Relaxed crystal structures

Ag12Au17 (I-43m), relaxed in r2SCAN:
{"group": "I-43m", "cell": {"a": 10.1}, "sites": [["Ag", "24g", 0.0955, 0.0955, 0.2875], ["Au", "2a", 0, 0, 0], ["Au", "8c", 0.3354, 0.3354, 0.3354], ["Au", "24g", 0.1371, 0.1371, 0.5556]]}

Cs2MgAu4 (Pnma), relaxed in r2SCAN:
{"group": "Pnma", "cell": {"a": 7.797, "b": 6.722, "c": 17.405}, "sites": [["Cs", "4c", 0.3196, 0.25, 0.0281], ["Cs", "4c", 1.1048, 0.25, 0.6967], ["Mg", "4c", 0.281, 0.25, 0.3444], ["Au", "4c", 1.0949, 0.25, 0.2215], ["Au", "4c", 0.3389, 0.25, 0.4951], ["Au", "8d", 0.488, 0.9537, 0.3864]]}

CsAu (P63/mmc), relaxed in r2SCAN:
{"group": "P6_3/mmc", "cell": {"a": 6.187, "c": 7.225}, "sites": [["Cs", "2c", "1/3", "2/3", 0.25], ["Au", "2d", "1/3", "2/3", 0.75]]}

RbAu (P63/mmc), relaxed in r2SCAN:
{"group": "P6_3/mmc", "cell": {"a": 5.647, "c": 10.24}, "sites": [["Rb", "2a", 0, 0, 0], ["Rb", "2c", "1/3", "2/3", 0.25], ["Au", "4f", "1/3", "2/3", 0.6107]]}

FrAu (Pm-3m), relaxed in r2SCAN:
{"group": "Pm-3m", "cell": {"a": 4.342}, "sites": [["Fr", "1a", 0, 0, 0], ["Au", "1b", 0.5, 0.5, 0.5]]}
